Relaxed crystal structures

FeNiSi (Pnma), relaxed in r2SCAN:
{"group": "Pnma", "cell": {"a": 5.581, "b": 3.563, "c": 6.871}, "sites": [["Fe", "4c", 0.0391, 0.25, 0.1825], ["Ni", "4c", 0.1448, 0.25, 0.5588], ["Si", "4c", 0.2448, 0.25, 0.8759]]}
